Relaxed structures: MgCl2 on PtSeS

In the stack, the two sheets are strained by up to about 3% to share a cell.

The stack (Cl14Mg7Pt7S7Se7), relaxed in r2SCAN+rVV10:
42
Lattice="9.5598 0 0 -4.7799 8.279 0 0 0 22.6704" pbc="T T F"
Se 2.049 0.396 7.005
Se 8.191 1.578 7.006
Se 4.78 2.758 7.011
Se 1.366 3.941 7.004
Se -2.048 5.126 7.004
Se 4.098 6.305 7.004
Se 0.686 7.492 7.006
Pt -0.001 0 8.351
Pt 6.146 1.183 8.359
Pt 2.731 2.366 8.356
Pt -0.683 3.549 8.353
Pt 5.464 4.73 8.355
Pt 2.049 5.912 8.353
Pt -1.363 7.097 8.352
S 4.094 0.791 9.577
S 0.676 1.974 9.57
S 6.833 3.154 9.578
S 3.416 4.336 9.576
S 0.003 5.52 9.575
S -3.408 6.705 9.561
S 2.73 7.876 9.57
Cl 7.815 0.575 12.927
Cl 1.687 1.741 12.923
Cl 5.083 2.934 12.915
Cl -1.056 4.114 12.911
Cl 2.357 5.306 12.919
Cl 5.767 6.469 12.947
Cl -0.367 7.648 12.918
Mg 0.292 0.17 14.278
Mg 3.729 1.331 14.276
Mg 7.127 2.557 14.277
Mg 1.002 3.722 14.276
Mg 4.399 4.907 14.314
Mg -1.727 6.079 14.309
Mg 1.674 7.262 14.309
Cl 5.775 0.96 15.669
Cl -0.372 2.146 15.663
Cl 3.043 3.321 15.668
Cl 6.458 4.506 15.677
Cl 0.314 5.684 15.678
Cl 3.72 6.876 15.681
Cl -2.423 8.054 15.67
